Relaxed crystal structures

CsNa2Zn3As3 (P63/mcm), relaxed in r2SCAN:
{"group": "P6_3/mcm", "cell": {"a": 7.284, "c": 10.144}, "sites": [["Cs", "2b", 0, 0, 0], ["Na", "4d", "1/3", "2/3", 0], ["Zn", "6g", 0.3348, 0, 0.25], ["As", "6g", 0.6599, 0, 0.25]]}

RbNa2Zn3As3 (P63/mcm), relaxed in r2SCAN:
{"group": "P6_3/mcm", "cell": {"a": 7.256, "c": 9.67}, "sites": [["Rb", "2b", 0, 0, 0], ["Na", "4d", "1/3", "2/3", 0], ["Zn", "6g", 0.3352, 0, 0.25], ["As", "6g", 0.6623, 0, 0.25]]}

RbNa2Cd3As3 (P63/mcm), relaxed in r2SCAN:
{"group": "P6_3/mcm", "cell": {"a": 7.833, "c": 9.4}, "sites": [["Rb", "2b", 0, 0, 0], ["Na", "4d", "1/3", "2/3", 0], ["Cd", "6g", 0.3372, 0, 0.25], ["As", "6g", 0.6644, 0, 0.25]]}

RbNa2Zn3As3 (P-62m), relaxed in r2SCAN:
{"group": "P-62m", "cell": {"a": 7.232, "c": 4.933}, "sites": [["Rb", "1a", 0, 0, 0], ["Na", "2c", "1/3", "2/3", 0], ["Zn", "3g", 0.3349, 0, 0.5], ["As", "3g", 0.6626, 0, 0.5]]}

RbNa2Zn3As3 (P6322), relaxed in r2SCAN:
{"group": "P6_322", "cell": {"a": 7.258, "c": 9.7}, "sites": [["Rb", "2c", "1/3", "2/3", 0.25], ["Na", "2b", 0, 0, 0.25], ["Na", "2d", "1/3", "2/3", 0.75], ["Zn", "6g", 0.3325, 0, 0], ["As", "6g", 0.6694, 0, 0]]}

NaZnAlAs2 (I-4m2), relaxed in r2SCAN:
{"group": "I-4m2", "cell": {"a": 3.992, "c": 13.815}, "sites": [["Na", "2a", 0, 0, 0], ["Zn", "2c", 0, 0.5, 0.25], ["Al", "2d", 0, 0.5, 0.75], ["As", "4e", 0, 0, 0.3621]]}

RbNa2Zn3As3 (P63/mmc), relaxed in r2SCAN:
{"group": "P6_3/mmc", "cell": {"a": 4.182, "c": 28.24}, "sites": [["Rb", "2a", 0, 0, 0], ["Na", "4e", 0, 0, 0.1733], ["Zn", "2c", "1/3", "2/3", 0.25], ["As", "2d", "1/3", "2/3", 0.75], ["As", "4f", "1/3", "2/3", 0.0964], ["Zn", "4f", "1/3", "2/3", 0.5997]]}

RbNa2Zn3As3 (P4/nmm), relaxed in r2SCAN:
{"group": "P4/nmm", "origin": 2, "cell": {"a": 4.215, "c": 22.53}, "sites": [["Zn", "2a", 0.75, 0.25, 0], ["Zn", "4f", 0.75, 0.25, 0.3095], ["Na", "2c", 0.25, 0.25, 0.1084], ["As", "2c", 0.25, 0.25, 0.2429], ["Rb", "2c", 0.25, 0.25, 0.4407], ["As", "2c", 0.25, 0.25, 0.6248], ["Na", "2c", 0.25, 0.25, 0.7988], ["As", "2c", 0.25, 0.25, 0.9332]]}
